Relaxed structures: amorphous SiO2/HfO2 with an oxide layer of 50% Eu and 50% Ga

Each slab has the added oxide between SiO2 below and HfO2 above. Learned potentials melted, quenched and relaxed it. DFT then relaxed only its middle, for up to 12 steps.

A slab (Eu4Ga4Hf24O108Si24), relaxed in r2SCAN:
164
Lattice="10.5 0 0 0 10.5 0 0 0 29" pbc="T T F"
O 8.038 7.598 5.351
O 1.297 8.131 5.436
O 9.515 9.741 5.373
O 1.598 0.231 5.601
O 1.614 5.299 5.553
O 8.597 4.931 5.736
O 6.602 9.758 5.83
O 2.584 2.646 5.85
Si 0.568 9.525 5.934
Si 8.099 9.102 5.981
O 4.185 0.449 6.311
O 0.085 3.268 6.348
Si 8.619 6.443 6.315
Si 1.216 6.733 6.277
Si 2.69 1.112 6.433
Si 1.607 3.85 6.358
O 10.165 6.702 6.716
Si 9.147 3.828 6.812
O 7.977 2.748 6.978
Si 5.559 10.349 6.969
O 2.138 6.81 7.612
O 8.351 9.051 7.592
O 0.426 9.484 7.56
O 6.371 1.012 7.717
O 7.773 6.522 7.687
O 2.039 4.202 7.877
O 2.243 1.185 8.003
O 9.152 0.88 8.178
Si 7.746 1.691 8.173
O 5.19 9.317 8.201
O 9.245 4.48 8.32
Si 9.56 9.828 8.348
Si 2.451 5.575 8.625
O 6.657 4.666 8.947
Si 8.066 5.465 8.868
O 4.051 5.562 8.87
Si 2.591 1.07 9.542
O 4.134 0.605 9.657
O 7.582 2.199 9.712
Si 5.236 4.851 9.749
Si 5.131 9.845 9.729
O 9.709 9.303 9.835
O 1.662 5.565 10.026
O 4.841 3.326 10.147
O 1.698 0.023 10.344
O 2.389 2.504 10.258
O 6.568 10.358 10.274
O 8.387 6.049 10.373
O 1.701 8.009 10.716
O 4.655 8.77 10.838
Si 7.349 1.129 10.896
Si 3.649 2.919 11.166
O 5.215 5.681 11.178
Si 1.451 6.532 11.295
Si 9.372 9.558 11.396
O 8.738 0.546 11.461
Si 1.656 9.417 11.499
Si 8.848 6.664 11.849
O 8.506 8.282 11.831
O 10.478 6.404 11.916
O 3.962 1.612 12.078
O 6.567 1.769 12.158
O 3.409 4.128 12.177
O 0.244 9.599 12.262
Si 4.369 8.847 12.45
Si 4.201 5.718 12.486
O 2.556 6.265 12.475
O 2.843 9.4 12.597
Si 5.254 1.219 12.936
O 4.687 7.37 13.058
O 5.253 10.075 13.144
O 0.666 2.742 13.306
O 8.289 6.204 13.283
Ga 9.66 2.003 13.819
O 4.653 5.141 13.982
O 8.749 0.465 14.078
Eu 2.008 4.18 14.153
O 8.527 3.418 14.328
O 5.165 1.875 14.389
Eu 6.493 3.712 15.027
O 3.921 8.606 15.258
O 0.19 5.226 15.444
Eu 8.758 6.749 15.401
Hf 4.501 6.792 15.383
Eu 4.633 0.022 15.703
O 2.351 2.819 15.838
O 2.807 5.816 15.825
O 6.46 6.014 15.765
Hf 8.566 0.063 15.926
Ga 9.599 3.751 15.896
O 9.723 8.858 15.885
O 10.053 1.92 16.049
O 6.832 9.413 16.039
O 7.144 1.76 16.214
O 8.181 4.559 16.82
O 2.823 0.383 17.22
Hf 1.43 1.909 17.208
Hf 1.429 5.755 17.265
Ga 0.508 8.731 17.296
O 4.945 7.082 17.448
O 10.153 6.895 17.49
O 0.173 0.078 17.647
O 5.593 3.733 17.643
O 0.417 3.854 17.663
O 2.006 7.686 17.696
O 5.339 0.263 17.839
Hf 6.64 5.67 17.848
Ga 6.58 9.044 17.913
O 7.664 7.472 17.992
Hf 6.667 1.844 18.079
O 7.891 10.477 18.17
O 2.942 5.394 18.665
O 2.844 2.386 18.77
Hf 3.719 0.471 19.039
O 8.348 2.275 19.03
Hf 3.833 7.421 19.101
Hf 9.634 3.843 19.188
Hf 4.156 3.865 19.18
O 8.184 5.3 19.244
Hf 9.511 0.413 19.25
Hf 9.232 7.049 19.275
O 5.628 8.718 19.492
O 10.075 8.95 19.547
O 3.107 9.191 19.466
O 0.258 2.015 19.564
O 5.278 2.059 19.622
O 0.21 5.592 19.608
O 5.4 5.561 19.562
O 2.017 0.281 21.16
O 7.267 0.281 21.164
O 2.014 3.781 21.162
O 7.266 3.781 21.166
O 2.017 7.281 21.159
O 7.268 7.28 21.165
O 4.739 0.281 21.357
O 9.988 0.281 21.353
O 4.737 3.779 21.356
O 9.987 3.782 21.357
O 4.741 7.28 21.356
O 9.988 7.282 21.356
Hf 0.603 2.032 21.643
Hf 5.854 2.031 21.649
Hf 0.602 5.532 21.643
Hf 5.853 5.529 21.647
Hf 0.604 9.031 21.641
Hf 5.855 9.03 21.646
Hf 3.267 0.279 22.746
Hf 8.519 0.279 22.747
Hf 3.266 3.778 22.747
Hf 3.267 7.279 22.743
Hf 8.518 7.281 22.749
Hf 8.517 3.78 22.75
O 1.971 2.033 23.118
O 7.223 2.033 23.124
O 1.97 5.535 23.117
O 7.221 5.532 23.123
O 1.972 9.034 23.116
O 7.222 9.033 23.122
O 4.413 2.03 23.173
O 9.665 2.029 23.17
O 4.412 5.529 23.169
O 9.664 5.531 23.171
O 4.413 9.029 23.169
O 9.665 9.031 23.169

A slab (Eu4Ga4Hf24O108Si24), relaxed in r2SCAN:
164
Lattice="10.5 0 0 0 10.5 0 0 0 29" pbc="T T F"
O 3.55 8.438 5.224
O 6.117 7.909 5.286
O 0.806 8.001 5.419
O 8.722 7.001 5.457
O 2.307 5.9 5.665
Si 2.321 7.546 5.846
O 5.354 0.035 5.883
O 6.654 5.325 5.926
Si 4.986 8.916 5.911
Si 7.18 6.887 6.016
O 6.625 2.439 6.288
Si 10.06 7.42 6.323
Si 6.469 0.862 6.808
O 7.717 10.283 6.752
O 0.992 3.598 6.859
Si 6.401 3.985 6.869
Si 1.484 5.181 6.914
O 0.138 6.085 7.083
O 4.889 4.062 7.439
O 9.618 8.591 7.375
O 7.299 7.582 7.502
O 2.421 7.739 7.461
O 4.834 8.659 7.517
Si 8.091 9.01 7.739
O 7.447 4.266 8.068
O 2.571 5.163 8.14
Si 1.266 2.675 8.194
O 0.709 1.144 8.307
Si 3.432 8.661 8.311
O 2.777 10.134 8.304
O 6.251 1.048 8.433
O 2.889 2.609 8.385
Si 3.678 4.028 8.505
Si 1.534 0.206 9.32
O 0.553 3.556 9.292
O 8.19 9.239 9.359
Si 7.414 4.162 9.684
O 3.473 7.926 9.746
O 8.624 1.117 9.84
Si 6.973 1.222 9.866
O 0.301 9.761 9.861
O 4.207 4.516 9.966
O 6.628 2.808 10.21
Si 9.251 10.147 10.237
O 6.618 5.427 10.252
O 8.799 4.052 10.428
O 1.978 1.076 10.633
Si 10.338 3.792 10.685
O 6.314 0.441 11.074
Si 5.237 5.178 11.07
O 0.406 5.195 11.233
Si 3.553 7.523 11.299
O 4.944 6.732 11.589
O 0.218 2.549 11.657
O 2.46 6.509 11.932
O 9.183 10.021 11.868
Si 1.856 2.124 11.973
O 2.442 3.684 12.016
O 3.606 8.962 12.017
O 5.372 4.233 12.33
Si 1.639 5.137 12.272
O 3.434 1.294 12.472
Eu 5.692 2.036 12.485
Si 3.634 10.232 12.987
Si 8.862 10.406 13.406
O 8.028 1.263 13.678
O 1.329 1.892 13.702
O 0.992 5.094 13.747
O 5.016 10.274 13.823
O 2.36 9.963 13.975
O 7.208 5.769 14.14
O 8.178 9.13 14.148
Eu 6.311 7.852 14.184
O 6.317 3.074 14.336
O 10.255 10.391 14.407
Si 1.272 0.5 14.602
Ga 0.75 3.56 14.732
Si 6.182 4.644 14.738
O 4.748 5.302 15.032
O 9.414 3.467 15.2
O 4.57 8.062 15.53
Hf 7.775 2.251 15.556
Eu 8.991 5.734 15.815
O 1.8 0.7 16.08
O 1.841 3.864 16.09
O 10.4 7.557 16.08
Eu 4.21 10.245 16.11
O 7.015 4.301 16.204
O 7.547 7.7 16.162
Hf 9.088 9.15 16.184
O 8.324 0.508 16.341
Ga 4.199 6.453 16.345
O 5.894 1.277 16.441
Ga 1 7.054 17.522
O 0.114 5.364 17.606
O 2.801 6.49 17.585
O 0.02 9.684 17.653
O 10.495 2.139 17.778
Ga 1.116 3.682 17.753
O 5.43 6.044 17.779
O 5.605 9.339 17.855
O 2.936 9.671 17.893
O 7.778 2.508 17.95
O 8.104 5.919 18.046
Hf 6.866 0.524 18.055
O 8.107 9.244 18.06
Hf 1.429 0.614 18.203
O 2.534 2.39 18.166
Hf 6.839 4.292 18.257
Hf 6.808 7.637 18.323
O 5.228 0.912 19.236
O 5.221 3.946 19.234
O 0.097 7.501 19.157
Hf 9.391 2.294 19.449
Hf 9.573 5.712 19.508
Hf 3.917 6.056 19.46
Hf 9.554 9.321 19.493
Hf 4.128 9.414 19.466
Hf 3.903 2.455 19.554
O 0.076 3.973 19.63
O 5.335 7.647 19.704
O 0.095 0.584 19.794
O 8.045 0.629 19.847
O 8.036 4.186 19.929
O 2.788 0.595 19.986
O 2.864 4.344 19.967
O 2.859 7.699 19.973
O 8.108 7.652 19.965
O 3.981 2.428 21.591
O 9.23 2.425 21.59
O 3.982 5.917 21.59
O 9.23 5.922 21.589
O 3.984 9.418 21.585
O 9.236 9.42 21.589
O 1.451 2.421 21.781
O 6.702 2.422 21.784
O 1.452 5.92 21.781
O 6.703 5.92 21.786
O 1.456 9.421 21.788
O 6.707 9.419 21.778
Hf 2.568 0.672 22.07
Hf 7.819 0.672 22.066
Hf 2.571 4.171 22.072
Hf 7.82 4.171 22.072
Hf 2.571 7.669 22.068
Hf 7.823 7.67 22.072
Hf 5.233 2.421 23.177
Hf 10.482 2.421 23.175
Hf 5.233 5.919 23.178
Hf 10.484 5.92 23.175
Hf 5.236 9.418 23.17
Hf 10.483 9.419 23.177
O 3.937 0.673 23.541
O 9.184 0.674 23.543
O 9.188 4.178 23.548
O 3.94 7.671 23.54
O 9.19 7.672 23.547
O 1.127 0.672 23.599
O 6.378 0.668 23.591
O 1.131 4.168 23.598
O 3.938 4.178 23.551
O 6.382 4.167 23.602
O 1.133 7.668 23.598
O 6.383 7.672 23.598

A slab (Eu4Ga4Hf24O108Si24), relaxed in r2SCAN:
164
Lattice="10.5 0 0 0 10.5 0 0 0 29" pbc="T T F"
O 10.174 3.996 5.311
O 0.719 6.55 5.379
O 10.313 9.225 5.472
O 7.575 3.194 5.613
O 9.475 1.37 5.702
O 2.319 4.42 5.689
O 6.128 1.006 5.789
Si 0.816 5 5.943
Si 9.132 2.937 6.019
O 4.923 3.544 5.964
Si 0.765 8.012 6.082
O 2.261 8.677 6.143
O 4.152 6.164 6.232
Si 6.217 2.586 6.29
Si 10.264 0.127 6.356
O 5.412 8.695 6.366
O 3.888 0.28 6.542
Si 3.755 4.588 6.462
O 1.303 0.606 6.572
Si 5.433 10.312 6.683
Si 2.505 10.096 6.945
Si 4.936 7.294 7.108
O 0.504 5.069 7.541
O 9.269 3.171 7.623
O 6.242 6.45 7.555
O 0.287 7.834 7.627
O 9.679 10.195 7.819
O 6.409 2.52 7.915
O 3.454 4.271 8.026
O 8.171 8.088 7.976
O 6.099 10.469 8.166
Si 9.75 4.507 8.409
O 4.032 7.667 8.412
Si 9.619 8.668 8.377
O 8.523 5.543 8.535
Si 7.463 6.754 8.548
O 2.544 9.824 8.537
Si 6.594 1.3 8.976
Si 3.158 8.618 9.446
O 8.077 1.153 9.556
Si 3.42 4.245 9.629
O 9.736 8.46 9.942
O 3.52 2.665 10.036
O 10.123 4.198 9.966
O 6.912 7.094 9.998
O 2.025 7.741 10.194
O 5.703 1.289 10.297
O 2.064 4.698 10.301
O 4.623 5.014 10.433
O 3.915 9.39 10.686
Si 8.709 0.961 11.046
O 10.289 1.088 10.991
Si 4.596 2.115 11.056
Si 0.681 4.609 11.129
Si 9.351 8.588 11.501
Si 7.044 6.813 11.573
O 0.559 6.111 11.707
Si 1.453 7.465 11.707
O 8.422 9.912 11.672
O 6.915 5.199 11.818
Si 5.354 4.768 11.893
O 5.346 3.144 12.047
O 8.469 7.362 12.082
O 4.047 1.125 12.173
O 7.963 1.819 12.18
O 0.318 8.552 12.179
Si 3.735 10.014 12.174
O 5.753 7.403 12.267
O 0.66 3.643 12.455
O 2.733 7.413 12.695
O 2.261 10.099 12.803
Eu 0.623 1.252 12.938
O 4.598 5.262 13.241
O 4.844 9.534 13.246
Eu 6.405 0.942 13.377
Hf 4.411 7.461 13.731
Ga 0.014 3.924 14.278
O 0.173 10.031 14.541
O 9.964 2.208 14.59
O 9.192 5.098 14.604
Ga 1.959 9.852 14.667
O 5.575 2.336 15.003
O 6.817 7.59 14.984
O 2.225 1.179 15.148
O 1.751 3.774 15.247
O 3.218 8.707 15.191
O 7.396 0.241 15.265
Eu 4.248 4.237 15.283
O 3.963 6.418 15.391
Hf 7.876 6.019 15.648
Eu 9.586 0.514 16.138
Si 1.887 2.394 16.151
O 6.273 4.998 16.235
Ga 7.005 8.929 16.248
O 0.977 7.169 16.43
Hf 6.256 1.439 16.63
Hf 2.856 7.457 16.736
O 8.783 8.881 16.836
O 0.572 2.143 17.119
O 3.221 2.637 17.105
O 5.728 10.07 17.064
O 8.88 6.111 17.368
O 8.03 1.815 17.495
O 3.796 5.756 17.726
Ga 5.666 5.912 17.829
O 6.239 7.684 17.759
Hf 10.223 7.862 17.816
O 3.474 9.063 17.901
O 0.647 9.593 18.079
O 5.598 2.129 18.437
Hf 5.36 9.143 18.946
O 6.69 5.051 19.034
O 1.751 7.306 18.959
Hf 0.338 2.334 19.105
Hf 3.631 2.263 19.106
O 1.673 3.874 19.186
O 1.863 1.079 19.296
Hf 8.499 5.559 19.293
Hf 2.218 9.518 19.319
Hf 7.502 1.653 19.44
Hf 2.713 5.552 19.398
O 6.827 10.418 19.519
O 4.137 0.267 19.744
O 9.467 0.968 19.688
O 9.433 3.843 19.706
O 9.496 7.293 19.672
O 4.165 4.047 19.825
O 4.421 7.538 19.834
O 2.964 2.232 21.387
O 8.215 2.234 21.392
O 2.955 5.718 21.39
O 8.205 5.718 21.392
O 2.962 9.222 21.389
O 8.214 9.222 21.39
O 0.238 2.224 21.582
O 5.489 2.227 21.584
O 0.232 5.72 21.586
O 5.481 5.726 21.591
O 0.239 9.219 21.578
O 5.485 9.223 21.585
Hf 4.374 0.476 21.873
Hf 9.625 0.471 21.872
Hf 4.368 3.975 21.877
Hf 9.615 3.971 21.877
Hf 4.368 7.473 21.877
Hf 9.62 7.469 21.874
Hf 1.706 2.223 22.969
Hf 6.957 2.226 22.974
Hf 1.701 5.718 22.973
Hf 6.952 5.724 22.977
Hf 1.705 9.219 22.969
Hf 6.955 9.223 22.971
O 2.996 0.475 23.338
O 8.248 0.476 23.338
O 2.992 3.972 23.348
O 2.993 7.471 23.344
O 8.245 7.471 23.343
O 0.557 0.469 23.397
O 5.808 0.475 23.399
O 0.551 3.97 23.403
O 5.801 3.974 23.406
O 8.242 3.974 23.353
O 0.553 7.472 23.402
O 5.803 7.478 23.407

A slab (Eu4Ga4Hf24O108Si24), relaxed in r2SCAN:
164
Lattice="10.5 0 0 0 10.5 0 0 0 29" pbc="T T F"
O 3.506 0.895 5.221
O 6.03 0.002 5.348
O 8.492 1.073 5.449
O 0.724 1.404 5.371
O 3.828 8.836 5.66
Si 4.524 10.298 5.884
Si 2.151 1.126 6.104
Si 9.848 1.529 6.228
O 1.508 7.546 6.221
Si 7.138 0.727 6.294
O 4.62 3.964 6.333
O 7.426 4.479 6.277
O 1.972 4.996 6.43
O 9.909 5.659 6.511
O 9.697 3.078 6.635
Si 2.565 8.672 6.704
O 1.912 10.171 6.825
O 6.497 2.115 6.864
Si 6.124 3.7 6.936
Si 0.924 6.165 6.895
O 2.488 2.455 6.999
Si 3.104 3.962 7
Si 8.919 4.444 6.983
O 4.598 0.019 7.522
O 9.974 0.565 7.541
O 7.571 10.186 7.477
O 3.237 8.404 8.178
Si 8.942 10.105 8.359
O 6.092 4.233 8.479
O 3.309 4.565 8.465
O 0.801 6.593 8.464
O 8.658 4.427 8.601
O 9.435 8.549 8.594
Si 4.135 9.627 8.807
Si 7.333 4.174 9.495
Si 0.029 7.63 9.474
O 5.414 8.895 9.538
O 3.445 0.094 9.861
O 8.666 0.263 9.866
Si 2.906 4.813 10.053
O 7.39 2.671 10.182
O 1.815 3.555 10.33
O 0.736 8.859 10.308
O 7.272 5.427 10.507
O 2.453 6.211 10.558
O 9.592 6.827 10.566
Ga 1.926 10.234 10.648
Si 7.692 1.217 10.784
O 4.274 4.287 10.857
Si 6.117 9.068 10.965
O 6.382 0.225 11.091
O 0.761 1.172 11.084
Si 8.133 6.589 11.222
O 7.426 8.105 11.166
Si 1.641 2.542 11.552
O 3 1.914 12.108
O 8.393 1.274 12.246
O 5.147 8.773 12.239
Eu 10.109 10.094 12.288
Si 4.678 4.516 12.389
O 2.03 9.8 12.437
O 5.261 6.075 12.538
O 0.822 3.276 12.767
O 5.67 3.294 12.835
O 8.239 6.075 12.753
Eu 4.841 1.295 12.937
Si 4.824 7.469 13.198
O 3.462 4.574 13.477
O 3.273 7.689 13.625
O 0.563 8.206 13.705
Si 2.116 8.81 13.687
Ga 8.007 1.136 14.128
Si 0.603 4.166 14.081
O 0.95 5.754 14.09
Si 8.511 5.486 14.233
O 6.449 0.145 14.262
O 9.754 0.368 14.258
O 9.471 4.175 14.272
O 5.722 7.54 14.578
Si 0.273 7.023 14.829
Ga 3.292 3.543 14.923
O 3.805 1.774 14.962
O 9.192 6.748 14.998
O 2.183 9.719 14.988
O 7.252 5.051 15.157
O 1.464 3.592 15.359
O 8.261 1.961 15.764
Hf 6.405 9.233 15.821
Hf 5.731 5.841 16.037
O 8.297 9.521 16.028
O 4.546 4.227 16.14
Hf 2.958 0.49 16.233
O 0.868 7.455 16.24
Hf 9.631 0.46 16.333
O 4.508 9.709 16.299
O 1.06 1.167 16.604
O 5.863 7.507 17.038
Eu 7.958 3.377 17.566
Eu 1.039 3.169 17.84
O 9.799 4.572 17.773
O 6.197 4.981 17.899
O 10.22 9.646 17.865
O 6.327 9.808 17.916
O 2.809 4.524 17.969
Hf 1.208 8.278 17.992
O 2.697 9.756 18.002
O 9.217 1.581 18.145
O 3.42 1.817 18.086
O 3.004 7.264 18.066
Hf 4.597 3.539 18.177
Hf 4.589 8.537 18.254
O 6.166 2.226 18.604
O 0.814 6.883 19.301
Hf 6.425 0.44 19.445
O 8.149 6.863 19.374
Hf 9.971 0.299 19.495
O 1.04 1.647 19.549
Hf 9.65 5.609 19.505
Hf 2.705 5.769 19.49
Hf 2.656 0.542 19.56
Ga 6.52 6.068 19.628
O 4.964 7.088 19.608
O 4.599 9.996 19.882
O 8.159 4.258 19.968
O 4.412 4.369 19.956
O 1.114 4.476 19.979
O 1.175 9.611 19.992
O 8.137 10.097 20.003
O 2.857 0.385 21.607
O 6.361 0.386 21.609
O 9.862 0.387 21.603
O 2.849 5.636 21.6
O 6.353 5.635 21.595
O 9.864 5.635 21.599
O 2.86 3.109 21.8
O 6.365 3.11 21.797
O 9.863 3.109 21.802
O 2.856 8.36 21.801
O 6.358 8.359 21.792
O 9.857 8.361 21.795
Hf 1.111 4.226 22.088
Hf 4.61 4.225 22.081
Hf 8.114 4.224 22.084
Hf 1.107 9.477 22.088
Hf 4.608 9.477 22.091
Hf 8.109 9.477 22.087
Hf 2.862 1.64 23.191
Hf 6.363 1.642 23.191
Hf 9.863 1.638 23.191
Hf 2.854 6.887 23.185
Hf 6.356 6.89 23.18
Hf 9.857 6.891 23.185
O 1.109 0.346 23.563
O 4.611 0.347 23.564
O 8.116 0.346 23.561
O 1.113 2.789 23.618
O 4.614 2.789 23.611
O 8.112 2.79 23.618
O 1.107 5.597 23.561
O 4.604 5.596 23.55
O 8.107 5.599 23.551
O 1.103 8.039 23.614
O 4.609 8.037 23.613
O 8.104 8.039 23.612

A slab (Eu4Ga4Hf24O108Si24), relaxed in r2SCAN:
164
Lattice="10.5 0 0 0 10.5 0 0 0 29" pbc="T T F"
O 4.682 3.587 5.284
O 3.889 1.062 5.368
O 7.399 4.626 5.396
O 5.248 6.187 5.362
O 4.439 8.883 5.458
O 2.062 2.992 5.721
O 0.279 1.008 5.801
Si 5.783 4.693 5.779
Si 3.622 2.554 6.007
O 9.86 3.636 5.972
O 9.553 6.292 6.13
O 8.658 9.953 6.057
Si 5.192 7.603 6.156
Si 4.602 10.347 6.166
O 6.201 0.14 6.333
Si 0.587 2.57 6.293
Si 8.778 4.847 6.297
O 6.732 8.081 6.433
O 0.325 8.695 6.568
Si 10.162 10.208 6.598
Si 7.301 9.563 6.836
Si 10.303 7.266 7.222
O 5.727 4.439 7.372
O 4.367 7.405 7.527
O 3.867 2.398 7.627
O 4.069 10.345 7.711
O 8.222 4.952 7.843
O 1.017 6.368 7.838
O 0.714 2.523 7.909
O 10.142 0.188 8.152
O 7.586 9.566 8.439
Si 6.739 4.906 8.53
O 9.318 7.638 8.466
Si 4.22 1.172 8.653
Si 10.347 1.604 8.92
Si 4.479 6.776 9
O 5.987 6.195 9.118
O 8.902 2.311 9.19
O 3.209 5.776 9.175
Si 1.736 6.479 9.246
O 5.638 1.185 9.441
Si 8.454 8.606 9.442
O 6.854 3.865 9.741
O 1.966 8.047 9.708
O 3.094 1.082 9.813
O 4.435 7.831 10.245
O 0.458 1.46 10.409
Si 8.069 3.032 10.387
O 0.812 5.847 10.393
O 9.455 9.467 10.407
O 7.574 7.825 10.575
Si 6.083 0.949 11.01
Si 3.027 8.162 10.97
O 7.349 1.898 11.323
O 8.99 4.012 11.278
Si 3.295 0.706 11.368
O 6.404 9.936 11.373
O 3.084 9.63 11.612
O 4.719 1.295 11.882
Si 0.963 6.455 11.903
Si 0.565 1.378 12.02
O 2.502 7.035 12.04
Si 6.984 8.527 11.965
Si 9.759 9.15 11.968
O 0.06 7.773 12.159
O 2.192 1.468 12.285
O 0.045 10.441 12.546
Si 9.77 4.092 12.713
O 10.444 2.605 12.822
O 0.453 5.219 12.771
O 8.375 8.985 12.827
O 6.042 7.7 12.909
O 8.826 4.463 13.919
O 2.583 4.418 14.349
Eu 3.031 2.291 14.437
O 5.25 2.122 15.084
Eu 5.714 7.368 15.105
O 3.656 10.425 15.109
O 1.169 1.199 15.166
O 6.571 9.685 15.21
O 6.58 5.197 15.357
Eu 8.661 9.338 15.706
Ga 5.321 0.348 15.768
Hf 8.743 5.027 15.834
Ga 2 10.19 15.819
Ga 6.064 3.555 15.882
Hf 1.697 4.862 15.973
O 0.152 6.306 16.019
O 0.502 9.136 15.952
O 3.707 7.3 16.074
O 7.865 7.306 16.081
O 10.494 3.824 16.167
O 7.831 3.1 16.422
O 2.735 2.976 16.586
Eu 0.371 1.904 17.23
Ga 0.402 7.716 17.171
O 8.657 0.386 17.502
O 2.334 0.363 17.648
O 5.466 0.695 17.684
O 5.46 3.229 17.693
O 2.491 5.508 17.722
O 5.705 8.43 17.675
O 8.569 5.491 17.809
O 5.586 5.984 17.951
Hf 3.83 7.152 18.005
Hf 7.396 2.07 18.139
O 9.318 8.288 18.083
Hf 3.642 2.093 18.174
Hf 7.325 7.16 18.172
O 1.781 8.091 18.334
O 9.286 2.729 18.667
O 1.656 2.781 18.851
Hf 5.578 9.763 19.256
Hf 8.923 9.888 19.313
Hf 5.518 4.59 19.393
Hf 2.199 9.794 19.375
Hf 8.951 4.501 19.473
Hf 2.123 4.58 19.475
O 3.914 8.657 19.458
O 3.897 3.407 19.646
O 7.139 3.4 19.621
O 7.3 8.647 19.587
O 0.297 0.087 19.702
O 3.792 0.65 19.812
O 7.29 0.66 19.779
O 0.274 5.431 19.835
O 3.789 5.91 19.892
O 7.313 5.916 19.912
O 2.042 4.663 21.519
O 5.541 4.663 21.518
O 9.036 4.665 21.521
O 2.052 9.914 21.515
O 5.553 9.913 21.52
O 9.047 9.915 21.516
O 2.045 1.943 21.709
O 5.546 1.941 21.716
O 9.045 1.945 21.713
O 2.046 7.192 21.713
O 5.548 7.192 21.715
O 9.047 7.193 21.714
Hf 0.295 0.83 21.995
Hf 3.795 0.829 21.999
Hf 7.296 0.828 22.002
Hf 0.295 6.079 22.002
Hf 3.796 6.079 22
Hf 7.295 6.078 22.003
Hf 2.042 3.414 23.102
Hf 5.542 3.416 23.104
Hf 9.042 3.415 23.106
Hf 2.049 8.667 23.101
Hf 5.55 8.666 23.105
Hf 9.049 8.666 23.103
O 0.294 2.267 23.526
O 3.79 2.271 23.525
O 7.294 2.268 23.53
O 0.288 4.71 23.476
O 3.791 4.713 23.476
O 7.285 4.71 23.479
O 0.299 7.52 23.529
O 3.797 7.522 23.525
O 7.3 7.518 23.53
O 0.298 9.962 23.468
O 3.8 9.964 23.476
O 7.301 9.962 23.478

A slab (Eu4Ga4Hf24O108Si24), relaxed in r2SCAN:
164
Lattice="10.5 0 0 0 10.5 0 0 0 29" pbc="T T F"
O 6.951 3.549 5.221
O 6.337 0.711 5.29
O 8.089 6.135 5.546
O 4.456 2.57 5.591
O 9.718 8.455 5.603
Si 6.037 2.273 5.732
O 7.079 8.586 5.773
O 1.895 8.942 5.755
O 0.237 0.528 5.897
Si 8.378 7.651 6.138
O 2.039 2.406 6.228
Si 7.242 4.876 6.193
Si 0.393 9.435 6.197
Si 6.135 9.835 6.212
O 3.613 6.975 6.282
O 4.548 9.423 6.262
O 5.799 5.492 6.587
Si 3.227 8.515 6.61
O 9.952 2.892 6.719
Si 0.662 1.818 6.804
Si 3.451 2.865 6.847
O 3.433 4.455 7.129
Si 4.321 5.8 7.153
O 6.229 2.314 7.33
O 8.01 4.345 7.537
O 8.595 7.397 7.726
O 6.647 10.227 7.709
O 0.296 9.447 7.81
Si 8.977 3.139 8.001
O 2.76 8.645 8.184
Si 6.831 1.205 8.33
O 3.767 2.085 8.264
O 0.946 1.65 8.414
O 8.358 1.677 8.432
O 4.397 6.359 8.649
Si 1.286 8.733 8.871
O 0.512 7.299 9.048
Si 9.365 7.265 9.137
O 9.841 3.421 9.352
O 5.854 1.194 9.63
Si 0.596 2.479 9.749
Si 4.314 1.744 9.755
O 9.105 5.823 9.82
O 8.655 8.368 10.143
Ga 4.831 6.88 10.245
O 1.393 9.423 10.331
O 3.225 0.725 10.378
O 1.72 3.475 10.35
O 0.503 1.289 10.835
O 4.465 2.945 10.813
O 6.512 6.928 10.766
Si 1.803 0.317 11.055
O 3.491 7.461 11.236
Si 9.398 5.462 11.377
Si 7.765 7.741 11.378
O 0.467 5.278 11.718
Si 1.636 4.163 11.843
O 8.465 4.197 11.785
O 3.166 4.692 12.137
O 8.854 6.798 12.16
Si 4.411 3.631 12.27
O 5.844 4.335 12.477
O 7.203 8.761 12.486
O 2.016 0.358 12.67
Si 3.474 7.962 12.765
O 4.555 9.194 12.863
O 1.278 3.135 13.023
Si 7.379 4.114 12.995
O 1.954 8.256 13.307
O 4.112 2.598 13.532
Si 6.052 9.268 13.494
O 7.466 2.622 13.634
O 6.425 0.318 13.766
Ga 2.381 1.9 13.752
O 9.183 0.41 13.931
O 3.874 6.84 13.877
O 7.742 5.285 14.017
Si 7.806 1.12 14.218
Eu 0.636 9.985 14.364
O 0.251 5.904 14.604
Hf 1.819 6.957 14.946
O 5.99 8.418 14.911
O 1.936 1.125 15.38
Hf 8.967 5.969 15.351
O 5.673 4.576 15.456
Eu 5.485 2.472 15.661
Hf 4.732 6.194 15.655
O 7.489 1.322 15.803
O 2.924 5.41 15.771
O 0.885 8.409 15.783
O 4.403 0.44 16.266
Ga 5.103 9.29 16.292
O 8.439 7.557 16.398
O 3.676 8.085 16.41
O 8.886 4.562 16.639
Hf 2.768 1.066 17.371
O 4.031 2.691 17.456
O 4.67 5.994 17.668
O 6.316 9.395 17.788
Eu 7.757 0.878 17.93
O 1.47 2.563 17.919
O 6.519 2.829 17.897
Eu 2.814 4.533 17.877
O 1.612 6.523 17.97
Ga 2.716 8.037 18.053
O 1.884 9.763 18.085
Hf 7.999 8.016 18.237
O 7.212 6.134 18.344
Hf 8.027 4.216 18.361
O 9.217 9.832 18.372
O 9.071 2.392 18.719
O 4.077 0.771 19.145
O 4.137 8.036 19.29
Hf 5.198 2.638 19.417
O 9.644 4.695 19.41
O 9.573 7.643 19.375
Hf 0.306 2.807 19.517
Hf 5.498 6.094 19.46
Hf 0.36 9.576 19.481
O 4.256 4.385 19.623
Hf 0.424 6.218 19.585
Hf 5.253 9.667 19.623
O 0.997 0.922 20.028
O 6.55 0.885 19.953
O 6.703 4.332 20.033
O 1.54 4.444 19.985
O 6.653 8.019 20.003
O 1.499 7.988 20.08
O 0.217 2.679 21.645
O 0.217 6.18 21.646
O 0.218 9.679 21.647
O 5.466 2.68 21.651
O 5.466 6.179 21.652
O 5.467 9.678 21.651
O 2.744 2.674 21.847
O 7.992 2.675 21.847
O 2.744 6.175 21.845
O 7.993 6.175 21.846
O 2.746 9.675 21.843
O 7.995 9.674 21.847
Hf 1.632 0.924 22.13
Hf 6.882 0.923 22.136
Hf 1.632 4.425 22.13
Hf 6.881 4.425 22.135
Hf 1.632 7.924 22.129
Hf 6.881 7.924 22.135
Hf 4.217 2.673 23.236
Hf 9.47 2.674 23.231
Hf 4.216 6.174 23.235
Hf 9.469 6.174 23.232
Hf 4.217 9.673 23.234
Hf 9.47 9.673 23.233
O 0.264 0.928 23.603
O 5.513 0.926 23.608
O 0.264 4.426 23.602
O 5.513 4.426 23.609
O 0.265 7.927 23.604
O 5.513 7.927 23.609
O 3.072 0.924 23.658
O 8.324 0.924 23.659
O 3.072 4.425 23.657
O 8.324 4.425 23.657
O 3.071 7.924 23.657
O 8.324 7.923 23.66
